Relaxed structures: Pbam Pb3O4(100) on Fm-3m CaF2(111)

2 cells of Pb3O4(100) on 5 of CaF2(111), with [001] along [1-21]; the film is strained by −2.9% and −3.4% in the plane and +1.9% along its normal. The learned potential PET-MAD placed the film on the substrate, for up to three pairs of terminations. DFT then relaxed up to 6 Å on each side of the interface, with the rest of the substrate held and the rest of the film rigid, and the same atoms of each slab alone.

The interface (30 Ca, 60 F, 56 O and 42 Pb atoms), relaxed in r2SCAN+rVV10:
188
Lattice="0 6.6465 0 -9.5934 -3.3233 0 0 0 56" pbc="T T F"
F -9.589 -3.321 7.082
F -7.67 0.002 7.082
F -3.833 0.002 7.082
F -5.752 3.325 7.082
F -1.914 3.325 7.082
Ca -7.673 -2.217 7.891
Ca -9.591 1.106 7.891
Ca -5.754 1.106 7.891
Ca -1.917 1.106 7.891
Ca -3.835 4.429 7.891
F -9.589 -1.108 8.681
F -5.752 -1.108 8.681
F -7.67 2.216 8.681
F -3.833 2.216 8.681
F -1.914 5.539 8.681
F -7.674 -2.216 10.223
F -5.756 1.107 10.223
F -1.918 1.107 10.223
F -3.837 4.43 10.223
F 0 4.43 10.223
Ca -5.76 -1.108 11.007
Ca -7.678 2.215 11.007
Ca -3.841 2.215 11.007
Ca -0.004 2.215 11.007
Ca -1.922 5.538 11.007
F -7.675 -0.002 11.796
F -3.837 -0.002 11.796
F -5.756 3.322 11.796
F -1.919 3.322 11.796
F 0 6.645 11.796
F -5.756 -1.108 13.367
F -7.675 2.215 13.367
F -3.837 2.216 13.367
F 0 2.215 13.367
F -1.919 5.539 13.367
Ca -7.675 0 14.15
Ca -3.837 0 14.15
Ca 0 0 14.15
Ca -5.756 3.323 14.15
Ca -1.919 3.323 14.15
F -7.675 -2.216 14.934
F -5.756 1.108 14.934
F -1.919 1.108 14.934
F -3.837 4.431 14.934
F 0 4.431 14.934
F -7.675 0 16.5
F -3.837 0 16.5
F 0 0 16.5
F -5.756 3.323 16.5
F -1.919 3.323 16.5
Ca -7.675 -2.216 17.284
Ca -5.756 1.108 17.284
Ca -1.919 1.108 17.284
Ca -3.837 4.431 17.284
Ca 0 4.431 17.284
F -5.756 -1.108 18.067
F -7.675 2.215 18.067
F -3.837 2.216 18.067
F 0 2.215 18.067
F -1.919 5.539 18.067
F -7.693 -2.225 19.632
F -5.728 1.124 19.622
F -1.924 1.094 19.632
F -0.023 4.42 19.633
F -3.818 4.452 19.652
Ca -5.732 -1.087 20.351
Ca -7.694 2.219 20.39
Ca -0.01 2.184 20.408
Ca -3.819 2.246 20.455
Ca -1.943 5.522 20.484
F -7.642 0.015 21.121
F -5.768 3.341 21.16
F -1.878 3.278 21.241
F -3.812 0.094 21.264
F -0.073 6.568 21.252
F -5.711 -1.088 22.612
F -9.411 -1.183 22.688
F -7.654 2.246 22.692
F -3.907 2.476 22.903
F -2.139 5.316 22.948
Ca -7.561 -0.07 23.399
Ca -5.866 3.439 23.495
Ca -3.915 0.143 23.626
Ca -1.736 3.208 23.624
Ca -0.022 6.56 23.608
F -1.9 1.047 23.795
F -9.34 0.948 24.216
F -5.89 1.29 24.388
F -7.742 -2.282 24.472
F -5.195 -1.336 25.032
O -3.091 3.813 25.762
O -3.415 0.592 25.956
O -0.518 2.269 26.006
O -0.543 5.86 25.985
Pb -9.044 0.738 26.781
Pb -2.438 5.569 26.919
Pb -5.473 0.507 26.962
Pb -2.396 2.233 27.033
Pb -5.469 3.805 27.06
Pb -8.994 -2.596 27.257
O -4.3 -1.192 28.013
O -4.226 2.22 28.141
O -1.415 3.993 28.069
O -1.542 0.592 28.19
O -6.309 3.926 29.348
O -9.063 -1.077 29.443
O -6.299 0.589 29.373
O -9.044 2.301 29.439
Pb -4.137 0.606 30.417
Pb -0.644 3.944 30.412
Pb -7.187 -1.057 30.5
Pb -7.183 2.255 30.49
Pb -4.12 3.93 30.463
Pb -0.65 0.606 30.623
O -5.308 -1.058 31.53
O -5.308 2.265 31.53
O -8.063 -2.724 31.623
O -8.063 0.599 31.623
O -3.265 0.592 32.817
O -3.265 3.915 32.817
O -0.513 2.261 32.908
O -0.513 5.584 32.908
Pb -5.447 0.6 33.903
Pb -5.447 3.924 33.903
Pb -8.928 -2.725 33.998
Pb -8.928 0.598 33.998
Pb -2.389 2.259 33.953
Pb -2.389 5.582 33.953
O -4.267 -1.068 34.996
O -4.267 2.255 34.996
O -1.512 0.603 35.093
O -1.512 3.926 35.093
O -6.309 0.61 36.285
O -6.309 3.933 36.285
O -9.06 -1.065 36.373
O -9.06 2.258 36.373
Pb -7.185 -1.059 37.423
Pb -4.13 0.602 37.371
Pb -7.185 2.264 37.423
Pb -4.13 3.925 37.371
Pb -0.648 0.603 37.463
Pb -0.648 3.926 37.463
O -5.308 -1.058 38.466
O -5.308 2.265 38.466
O -8.063 -2.724 38.559
O -8.063 0.599 38.559
O -3.265 0.592 39.752
O -0.513 2.261 39.844
O -3.265 3.915 39.752
O -0.513 5.584 39.844
Pb -5.447 0.6 40.839
Pb -5.447 3.924 40.839
Pb -8.928 -2.725 40.933
Pb -8.928 0.598 40.933
Pb -2.389 2.259 40.889
Pb -2.389 5.582 40.889
O -4.267 -1.068 41.932
O -4.267 2.255 41.932
O -1.512 0.603 42.029
O -1.512 3.926 42.029
O -6.309 0.61 43.221
O -6.309 3.933 43.221
O -9.06 -1.065 43.309
O -9.06 2.258 43.309
Pb -7.182 -1.055 44.343
Pb -4.105 0.604 44.333
Pb -7.182 2.268 44.343
Pb -4.105 3.927 44.333
Pb -0.661 0.601 44.382
Pb -0.661 3.924 44.382
O -5.307 -1.058 45.39
O -5.307 2.265 45.39
O -8.066 -2.721 45.49
O -8.066 0.602 45.49
O -3.282 0.602 46.714
O -0.504 2.26 46.75
O -3.282 3.925 46.714
O -0.504 5.583 46.75
Pb -5.375 0.603 47.717
Pb -5.375 3.926 47.717
Pb -8.955 -2.726 47.77
Pb -8.955 0.597 47.77
Pb -2.394 2.263 47.944
Pb -2.394 5.586 47.944
O -4.346 -1.06 48.796
O -4.346 2.263 48.796
O -1.419 0.601 48.899
O -1.419 3.924 48.899

The strained slab of Pbam Pb3O4(100) alone (56 O and 42 Pb atoms), relaxed in r2SCAN+rVV10:
98
Lattice="0 6.6465 0 -9.5934 -3.3233 0 0 0 36" pbc="T T F"
O -3.343 0.606 6.524
O -3.343 3.928 6.524
O -0.448 2.267 6.633
O -0.449 5.59 6.633
Pb -2.381 2.267 7.499
Pb -2.382 5.59 7.499
Pb -5.395 0.606 7.614
Pb -5.395 3.929 7.614
Pb -9.005 -2.718 7.716
Pb -9.005 0.605 7.716
O -4.279 -1.055 8.661
O -1.49 0.605 8.727
O -4.279 2.268 8.66
O -1.49 3.929 8.727
O -6.297 0.605 9.932
O -6.297 3.928 9.932
O -9.061 -1.057 10.037
O -9.061 2.266 10.037
Pb -4.125 0.607 11.022
Pb -4.124 3.93 11.022
Pb -7.183 -1.057 11.07
Pb -0.657 0.604 11.11
Pb -7.183 2.266 11.07
Pb -0.657 3.928 11.11
O -5.305 -1.054 12.107
O -5.305 2.27 12.107
O -8.06 -2.72 12.2
O -8.06 0.604 12.2
O -3.261 0.596 13.394
O -3.261 3.92 13.394
O -0.509 2.265 13.486
O -0.509 5.589 13.486
Pb -5.444 0.605 14.481
Pb -2.386 2.264 14.531
Pb -5.444 3.928 14.481
Pb -2.386 5.587 14.531
Pb -8.925 -2.721 14.575
Pb -8.925 0.602 14.575
O -4.263 -1.064 15.574
O -4.263 2.26 15.574
O -1.509 0.607 15.671
O -1.509 3.93 15.671
O -6.305 0.614 16.862
O -6.305 3.938 16.862
O -9.057 -1.06 16.951
O -9.057 2.263 16.951
Pb -4.126 0.606 17.948
Pb -4.126 3.93 17.948
Pb -7.181 -1.055 18.001
Pb -0.645 0.607 18.04
Pb -7.181 2.269 18.001
Pb -0.645 3.93 18.04
O -5.305 -1.054 19.043
O -5.305 2.27 19.043
O -8.06 -2.72 19.136
O -8.06 0.604 19.136
O -3.261 0.596 20.33
O -3.261 3.92 20.33
O -0.509 2.265 20.421
O -0.509 5.589 20.421
Pb -5.444 0.605 21.416
Pb -5.444 3.928 21.416
Pb -8.925 -2.721 21.511
Pb -8.925 0.602 21.511
Pb -2.386 2.264 21.466
Pb -2.386 5.587 21.466
O -4.263 -1.064 22.509
O -4.263 2.26 22.509
O -1.509 0.607 22.606
O -1.509 3.93 22.606
O -6.305 0.614 23.798
O -6.305 3.938 23.798
O -9.057 -1.06 23.887
O -9.057 2.263 23.887
Pb -7.179 -1.051 24.92
Pb -4.102 0.608 24.911
Pb -7.179 2.272 24.92
Pb -4.102 3.932 24.911
Pb -0.657 0.605 24.959
Pb -0.657 3.929 24.959
O -5.304 -1.054 25.967
O -5.304 2.269 25.967
O -8.063 -2.716 26.068
O -8.063 0.607 26.068
O -3.279 0.606 27.291
O -0.501 2.264 27.327
O -3.279 3.93 27.291
O -0.501 5.587 27.327
Pb -8.952 -2.722 28.348
Pb -8.952 0.601 28.348
Pb -5.372 0.607 28.294
Pb -5.372 3.93 28.294
Pb -2.391 2.267 28.522
Pb -2.391 5.59 28.522
O -4.342 -1.055 29.374
O -4.342 2.268 29.374
O -1.416 0.605 29.477
O -1.416 3.929 29.477
